Relaxed structures from a DFT study of Ti(C6H6)2 adsorbed on N/Ti-terminated TiN(100)

They can include metastable forms and reference structures, such as a clean host or a free molecule. Learned potentials proposed many of the starting structures, and made any amorphous part.

A slab (C12H12N60Ti61, net moment 0.3 μB), relaxed in rev-vdW-DF2 with the first 60 atoms held:
145
Lattice="12.3329 0 0 -5.8037 10.882 0 0 0 27.5" pbc="T T F"
N 0.01 0 6
Ti 7.627 0.363 6
N 2.912 0.726 6
Ti 10.529 1.088 6
N 5.814 1.451 6
Ti 1.098 1.814 6
N 8.716 2.176 6
Ti 4 2.539 6
N -0.715 2.902 6
Ti 6.902 3.265 6
N 2.186 3.627 6
Ti 9.804 3.99 6
N 5.088 4.353 6
Ti 0.373 4.715 6
N 7.99 5.078 6
Ti 3.275 5.441 6
N -1.441 5.804 6
Ti 6.177 6.167 6
N 1.461 6.529 6
Ti -3.255 6.892 6
N 4.363 7.255 6
Ti -0.353 7.617 6
N 7.265 7.98 6
Ti 2.549 8.343 6
N -2.166 8.706 6
Ti 5.451 9.068 6
N 0.736 9.431 6
Ti -3.98 9.794 6
N 3.637 10.156 6
Ti -1.078 10.519 6
Ti 0.01 0 8.115
N 7.627 0.363 8.115
Ti 2.912 0.726 8.115
N 10.529 1.088 8.115
Ti 5.814 1.451 8.115
N 1.098 1.814 8.115
Ti 8.716 2.176 8.115
N 4 2.539 8.115
Ti -0.715 2.902 8.115
N 6.902 3.265 8.115
Ti 2.186 3.627 8.115
N 9.804 3.99 8.115
Ti 5.088 4.353 8.115
N 0.373 4.715 8.115
Ti 7.99 5.078 8.115
N 3.275 5.441 8.115
Ti -1.441 5.804 8.115
N 6.177 6.167 8.115
Ti 1.461 6.529 8.115
N -3.255 6.892 8.115
Ti 4.363 7.255 8.115
N -0.353 7.617 8.115
Ti 7.265 7.98 8.115
N 2.549 8.343 8.115
Ti -2.166 8.706 8.115
N 5.451 9.068 8.115
Ti 0.736 9.431 8.115
N -3.98 9.794 8.115
Ti 3.637 10.156 8.115
N -1.078 10.519 8.115
N 0.01 0.003 10.249
Ti 7.629 0.362 10.22
N 2.911 0.727 10.248
Ti 10.533 1.094 10.23
N 5.814 1.451 10.247
Ti 1.096 1.824 10.234
N 8.718 2.178 10.248
Ti 3.996 2.541 10.228
N -0.715 2.903 10.249
Ti 6.904 3.263 10.223
N 2.187 3.627 10.246
Ti 9.814 3.993 10.233
N 5.087 4.353 10.248
Ti 0.373 4.716 10.214
N 7.991 5.078 10.248
Ti 3.264 5.438 10.233
N -1.441 5.804 10.246
Ti 6.175 6.168 10.223
N 1.461 6.529 10.249
Ti -3.251 6.89 10.228
N 4.36 7.253 10.248
Ti -0.35 7.607 10.234
N 7.265 7.98 10.247
Ti 2.546 8.337 10.23
N -2.165 8.705 10.248
Ti 5.449 9.069 10.22
N 0.736 9.428 10.249
Ti -3.982 9.795 10.223
N 3.637 10.156 10.248
Ti -1.076 10.519 10.223
Ti 0.009 0.001 12.241
Ti 2.914 0.727 12.24
Ti 5.814 1.451 12.241
Ti 8.717 2.176 12.241
Ti 5.088 4.351 12.24
Ti 7.99 5.08 12.24
Ti 4.362 7.255 12.241
Ti 7.264 7.98 12.241
Ti -2.169 8.705 12.24
Ti 0.736 9.43 12.241
Ti 3.637 10.156 12.242
Ti -0.711 2.91 12.277
Ti 2.179 3.632 12.268
N 0.373 4.715 12.291
Ti -1.433 5.799 12.268
Ti 1.456 6.521 12.277
N 7.627 0.363 12.393
N 10.528 1.086 12.4
N 1.1 1.803 12.376
N 4.002 2.538 12.404
N 6.902 3.264 12.395
N 9.793 3.987 12.375
N 3.285 5.444 12.375
N 6.177 6.167 12.395
N -3.256 6.893 12.404
N -0.355 7.628 12.375
N 2.551 8.345 12.4
N 5.452 9.068 12.393
N -3.98 9.793 12.395
N -1.078 10.52 12.395
C 1.172 5.919 15.046
H 1.487 2.454 15.129
C 1.011 3.433 15.067
C -0.428 3.525 15.051
C 1.807 4.622 15.062
H 2.894 4.555 15.131
C -1.064 4.822 15.062
H -2.15 4.89 15.132
C -0.267 6.011 15.063
H -0.743 6.99 15.121
H -1.033 2.623 15.172
H 1.776 6.822 15.166
Ti 0.373 4.725 16.76
H 1.45 2.456 18.5
H -1.052 2.661 18.542
C 0.984 3.44 18.523
H 2.881 4.532 18.503
C 1.795 4.618 18.528
C -1.043 4.838 18.534
H -2.129 4.925 18.513
C -0.232 6.017 18.522
H 1.804 6.795 18.531
H -0.698 7.001 18.497
C -0.432 3.558 18.557
C 1.185 5.898 18.55

A slab (C12H12N60Ti61, net moment 0.3 μB), relaxed in rev-vdW-DF2 with the first 60 atoms held:
145
Lattice="12.3329 0 0 -5.8037 10.882 0 0 0 27.5" pbc="T T F"
N 0.01 0 6
Ti 7.627 0.363 6
N 2.912 0.726 6
Ti 10.529 1.088 6
N 5.814 1.451 6
Ti 1.098 1.814 6
N 8.716 2.176 6
Ti 4 2.539 6
N -0.715 2.902 6
Ti 6.902 3.265 6
N 2.186 3.627 6
Ti 9.804 3.99 6
N 5.088 4.353 6
Ti 0.373 4.715 6
N 7.99 5.078 6
Ti 3.275 5.441 6
N -1.441 5.804 6
Ti 6.177 6.167 6
N 1.461 6.529 6
Ti -3.255 6.892 6
N 4.363 7.255 6
Ti -0.353 7.617 6
N 7.265 7.98 6
Ti 2.549 8.343 6
N -2.166 8.706 6
Ti 5.451 9.068 6
N 0.736 9.431 6
Ti -3.98 9.794 6
N 3.637 10.156 6
Ti -1.078 10.519 6
Ti 0.01 0 8.115
N 7.627 0.363 8.115
Ti 2.912 0.726 8.115
N 10.529 1.088 8.115
Ti 5.814 1.451 8.115
N 1.098 1.814 8.115
Ti 8.716 2.176 8.115
N 4 2.539 8.115
Ti -0.715 2.902 8.115
N 6.902 3.265 8.115
Ti 2.186 3.627 8.115
N 9.804 3.99 8.115
Ti 5.088 4.353 8.115
N 0.373 4.715 8.115
Ti 7.99 5.078 8.115
N 3.275 5.441 8.115
Ti -1.441 5.804 8.115
N 6.177 6.167 8.115
Ti 1.461 6.529 8.115
N -3.255 6.892 8.115
Ti 4.363 7.255 8.115
N -0.353 7.617 8.115
Ti 7.265 7.98 8.115
N 2.549 8.343 8.115
Ti -2.166 8.706 8.115
N 5.451 9.068 8.115
Ti 0.736 9.431 8.115
N -3.98 9.794 8.115
Ti 3.637 10.156 8.115
N -1.078 10.519 8.115
N 0.009 0 10.248
Ti 7.627 0.363 10.214
N 2.913 0.725 10.248
Ti 10.519 1.085 10.233
N 5.813 1.451 10.248
Ti 1.097 1.815 10.223
N 8.715 2.176 10.247
Ti 4.004 2.537 10.229
N -0.718 2.901 10.248
Ti 6.903 3.254 10.234
N 2.187 3.627 10.247
Ti 9.801 3.985 10.229
N 5.089 4.352 10.248
Ti 0.371 4.717 10.22
N 7.99 5.075 10.248
Ti 3.273 5.442 10.223
N -1.441 5.804 10.248
Ti 6.178 6.166 10.223
N 1.461 6.532 10.248
Ti -3.253 6.891 10.22
N 4.362 7.256 10.248
Ti -0.35 7.622 10.229
N 7.265 7.98 10.247
Ti 2.548 8.354 10.234
N -2.164 8.707 10.248
Ti 5.447 9.071 10.229
N 0.736 9.432 10.247
Ti -3.978 9.793 10.223
N 3.638 10.157 10.248
Ti -1.068 10.523 10.233
Ti 2.912 0.727 12.241
Ti -0.716 2.903 12.24
Ti 2.186 3.628 12.241
Ti 5.086 4.352 12.241
Ti 7.992 5.078 12.241
Ti -1.441 5.804 12.242
Ti 1.459 6.53 12.241
Ti 4.365 7.256 12.241
Ti 7.265 7.98 12.241
Ti -2.165 8.705 12.24
Ti -5.794 10.88 12.241
N 7.627 0.363 12.291
Ti 5.821 1.446 12.274
Ti 8.711 2.167 12.271
Ti 0.74 9.44 12.27
Ti 3.63 10.162 12.273
N 10.54 1.091 12.374
N 1.098 1.814 12.395
N 3.997 2.541 12.403
N 6.899 3.275 12.375
N 9.805 3.991 12.402
N 0.373 4.715 12.393
N 3.274 5.441 12.395
N 6.177 6.167 12.395
N -3.255 6.892 12.393
N -0.354 7.616 12.402
N 2.552 8.333 12.377
N 5.454 9.067 12.403
N -3.98 9.794 12.395
N -1.089 10.517 12.375
C 6.284 0.893 15.05
C 8.742 1.284 15.055
C 7.403 1.796 15.064
H 9.59 1.967 15.139
H 7.231 2.871 15.113
H 2.219 8.761 15.129
H -0.14 9.665 15.149
C 2.047 9.836 15.073
C 0.708 10.347 15.062
C 3.165 10.738 15.054
H 5.268 1.282 15.159
H 4.182 10.351 15.164
Ti 7.627 0.383 16.761
C 6.302 0.915 18.547
H 5.287 1.311 18.524
C 8.741 1.285 18.53
C 7.411 1.808 18.505
H 9.592 1.965 18.502
H 7.247 2.884 18.47
H 2.204 8.797 18.52
H -0.142 9.717 18.535
C 2.04 9.873 18.534
C 0.71 10.396 18.549
H 4.165 10.371 18.541
C 3.149 10.767 18.556

A slab (C12H12N60Ti61, net moment 0.3 μB), relaxed in rev-vdW-DF2 with the first 60 atoms held:
145
Lattice="12.3329 0 0 -5.8037 10.882 0 0 0 27.5" pbc="T T F"
N 0.01 0 6
Ti 7.627 0.363 6
N 2.912 0.726 6
Ti 10.529 1.088 6
N 5.814 1.451 6
Ti 1.098 1.814 6
N 8.716 2.176 6
Ti 4 2.539 6
N -0.715 2.902 6
Ti 6.902 3.265 6
N 2.186 3.627 6
Ti 9.804 3.99 6
N 5.088 4.353 6
Ti 0.373 4.715 6
N 7.99 5.078 6
Ti 3.275 5.441 6
N -1.441 5.804 6
Ti 6.177 6.167 6
N 1.461 6.529 6
Ti -3.255 6.892 6
N 4.363 7.255 6
Ti -0.353 7.617 6
N 7.265 7.98 6
Ti 2.549 8.343 6
N -2.166 8.706 6
Ti 5.451 9.068 6
N 0.736 9.431 6
Ti -3.98 9.794 6
N 3.637 10.156 6
Ti -1.078 10.519 6
Ti 0.01 0 8.115
N 7.627 0.363 8.115
Ti 2.912 0.726 8.115
N 10.529 1.088 8.115
Ti 5.814 1.451 8.115
N 1.098 1.814 8.115
Ti 8.716 2.176 8.115
N 4 2.539 8.115
Ti -0.715 2.902 8.115
N 6.902 3.265 8.115
Ti 2.186 3.627 8.115
N 9.804 3.99 8.115
Ti 5.088 4.353 8.115
N 0.373 4.715 8.115
Ti 7.99 5.078 8.115
N 3.275 5.441 8.115
Ti -1.441 5.804 8.115
N 6.177 6.167 8.115
Ti 1.461 6.529 8.115
N -3.255 6.892 8.115
Ti 4.363 7.255 8.115
N -0.353 7.617 8.115
Ti 7.265 7.98 8.115
N 2.549 8.343 8.115
Ti -2.166 8.706 8.115
N 5.451 9.068 8.115
Ti 0.736 9.431 8.115
N -3.98 9.794 8.115
Ti 3.637 10.156 8.115
N -1.078 10.519 8.115
N 0.01 0 10.248
Ti 7.629 0.362 10.223
N 2.912 0.729 10.248
Ti 10.531 1.087 10.22
N 5.813 1.452 10.248
Ti 1.101 1.819 10.229
N 8.715 2.176 10.247
Ti 3.999 2.55 10.234
N -0.713 2.903 10.248
Ti 6.898 3.267 10.229
N 2.187 3.628 10.248
Ti 9.805 3.989 10.223
N 5.089 4.353 10.247
Ti 0.383 4.719 10.233
N 7.989 5.079 10.248
Ti 3.275 5.441 10.214
N -1.44 5.803 10.248
Ti 6.167 6.163 10.233
N 1.461 6.529 10.247
Ti -3.256 6.893 10.223
N 4.362 7.254 10.248
Ti -0.349 7.615 10.229
N 7.262 7.979 10.248
Ti 2.551 8.332 10.234
N -2.166 8.706 10.247
Ti 5.448 9.063 10.229
N 0.736 9.43 10.248
Ti -3.982 9.795 10.22
N 3.637 10.153 10.248
Ti -1.08 10.52 10.223
Ti 0.01 0 12.242
Ti 2.91 0.726 12.241
Ti 5.816 1.452 12.241
Ti 8.716 2.176 12.241
Ti -0.715 2.901 12.24
Ti 7.99 5.077 12.24
Ti -1.441 5.805 12.24
Ti 7.263 7.981 12.24
Ti -2.167 8.706 12.241
Ti 0.733 9.429 12.241
Ti 3.639 10.156 12.241
Ti 2.19 3.636 12.271
Ti 5.081 4.358 12.273
N 3.274 5.441 12.291
Ti 1.468 6.524 12.273
Ti 4.359 7.245 12.271
N 7.627 0.363 12.395
N 10.528 1.088 12.393
N 1.097 1.812 12.401
N 4.003 2.529 12.376
N 6.904 3.264 12.403
N 9.804 3.99 12.395
N 0.361 4.713 12.375
N 6.188 6.169 12.374
N -3.255 6.892 12.395
N -0.355 7.618 12.403
N 2.546 8.352 12.376
N 5.452 9.07 12.401
N -3.979 9.793 12.393
N -1.078 10.519 12.395
H 3.774 2.961 15.119
C 3.558 4.028 15.069
C 2.199 4.484 15.058
C 4.639 4.974 15.053
C 1.914 5.903 15.056
C 4.354 6.393 15.058
C 2.995 6.849 15.072
H 2.78 7.916 15.124
H 1.38 3.768 15.152
H 5.67 4.628 15.158
H 0.883 6.248 15.162
H 5.173 7.108 15.152
Ti 3.278 5.436 16.762
H 3.78 2.968 18.485
H 1.394 3.773 18.523
C 3.564 4.035 18.514
C 2.211 4.493 18.545
H 5.664 4.636 18.523
C 4.63 4.982 18.546
H 0.898 6.228 18.534
C 4.35 6.37 18.547
C 2.998 6.828 18.522
H 5.168 7.09 18.527
H 2.782 7.895 18.5
C 1.931 5.881 18.552

A slab (C12H12N60Ti61), relaxed in rev-vdW-DF2 with the first 60 atoms held:
145
Lattice="12.3329 0 0 -5.8037 10.882 0 0 0 27.5" pbc="T T F"
N 0.01 0 6
Ti 7.627 0.363 6
N 2.912 0.726 6
Ti 10.529 1.088 6
N 5.814 1.451 6
Ti 1.098 1.814 6
N 8.716 2.176 6
Ti 4 2.539 6
N -0.715 2.902 6
Ti 6.902 3.265 6
N 2.186 3.627 6
Ti 9.804 3.99 6
N 5.088 4.353 6
Ti 0.373 4.715 6
N 7.99 5.078 6
Ti 3.275 5.441 6
N -1.441 5.804 6
Ti 6.177 6.167 6
N 1.461 6.529 6
Ti -3.255 6.892 6
N 4.363 7.255 6
Ti -0.353 7.617 6
N 7.265 7.98 6
Ti 2.549 8.343 6
N -2.166 8.706 6
Ti 5.451 9.068 6
N 0.736 9.431 6
Ti -3.98 9.794 6
N 3.637 10.156 6
Ti -1.078 10.519 6
Ti 0.01 0 8.115
N 7.627 0.363 8.115
Ti 2.912 0.726 8.115
N 10.529 1.088 8.115
Ti 5.814 1.451 8.115
N 1.098 1.814 8.115
Ti 8.716 2.176 8.115
N 4 2.539 8.115
Ti -0.715 2.902 8.115
N 6.902 3.265 8.115
Ti 2.186 3.627 8.115
N 9.804 3.99 8.115
Ti 5.088 4.353 8.115
N 0.373 4.715 8.115
Ti 7.99 5.078 8.115
N 3.275 5.441 8.115
Ti -1.441 5.804 8.115
N 6.177 6.167 8.115
Ti 1.461 6.529 8.115
N -3.255 6.892 8.115
Ti 4.363 7.255 8.115
N -0.353 7.617 8.115
Ti 7.265 7.98 8.115
N 2.549 8.343 8.115
Ti -2.166 8.706 8.115
N 5.451 9.068 8.115
Ti 0.736 9.431 8.115
N -3.98 9.794 8.115
Ti 3.637 10.156 8.115
N -1.078 10.519 8.115
N 0.01 0 10.248
Ti 7.626 0.363 10.225
N 2.912 0.726 10.248
Ti 10.529 1.088 10.226
N 5.814 1.452 10.243
Ti 1.097 1.814 10.224
N 8.716 2.177 10.245
Ti 4.001 2.539 10.225
N -0.716 2.902 10.248
Ti 6.902 3.264 10.225
N 2.186 3.627 10.248
Ti 9.804 3.991 10.224
N 5.088 4.353 10.247
Ti 0.372 4.716 10.225
N 7.99 5.078 10.248
Ti 3.274 5.441 10.224
N -1.441 5.804 10.248
Ti 6.178 6.166 10.224
N 1.461 6.528 10.245
Ti -3.254 6.892 10.224
N 4.363 7.254 10.246
Ti -0.351 7.618 10.228
N 7.265 7.98 10.248
Ti 2.548 8.343 10.226
N -2.166 8.706 10.249
Ti 5.452 9.068 10.225
N 0.736 9.431 10.244
Ti -3.981 9.794 10.224
N 3.638 10.156 10.246
Ti -1.076 10.521 10.228
Ti 0.009 -0.001 12.244
Ti 2.911 0.727 12.242
Ti 5.814 1.458 12.241
Ti 8.716 2.181 12.239
Ti -0.716 2.902 12.243
Ti 2.187 3.627 12.243
Ti 5.088 4.353 12.243
Ti 7.989 5.078 12.243
Ti -1.442 5.803 12.242
Ti 1.463 6.524 12.241
Ti 4.365 7.252 12.24
Ti 7.265 7.98 12.243
Ti -2.167 8.706 12.243
Ti 0.738 9.432 12.244
Ti 3.638 10.156 12.241
N 7.628 0.363 12.376
N 10.528 1.088 12.398
N 1.098 1.814 12.394
N 3.999 2.54 12.392
N 6.903 3.266 12.39
N 9.804 3.991 12.393
N 0.372 4.715 12.392
N 3.275 5.441 12.392
N 6.177 6.166 12.393
N -3.254 6.893 12.394
N -0.353 7.617 12.393
N 2.549 8.342 12.386
N 5.45 9.067 12.397
N -3.98 9.794 12.395
N -1.079 10.52 12.393
H 5.859 0.299 14.613
H 0.69 7.765 14.73
H 8.322 0.792 14.849
H 3.15 8.245 14.962
C 6.297 0.47 15.599
C 7.694 0.736 15.74
C 1.14 7.872 15.72
C 2.536 8.142 15.857
H 4.418 0.09 16.647
C 5.476 0.327 16.758
H -0.759 7.624 16.771
C 0.311 7.795 16.879
Ti 1.39 9.767 16.91
C 8.268 0.859 17.039
H 9.339 1.028 17.145
C 3.103 8.328 17.152
H 4.161 8.566 17.253
C 6.053 0.444 18.058
C 7.449 0.709 18.198
C 0.879 7.983 18.175
C 2.274 8.249 18.311
H 5.436 0.299 18.942
H 0.242 7.953 19.058
H 7.894 0.77 19.19
H 2.701 8.422 19.298
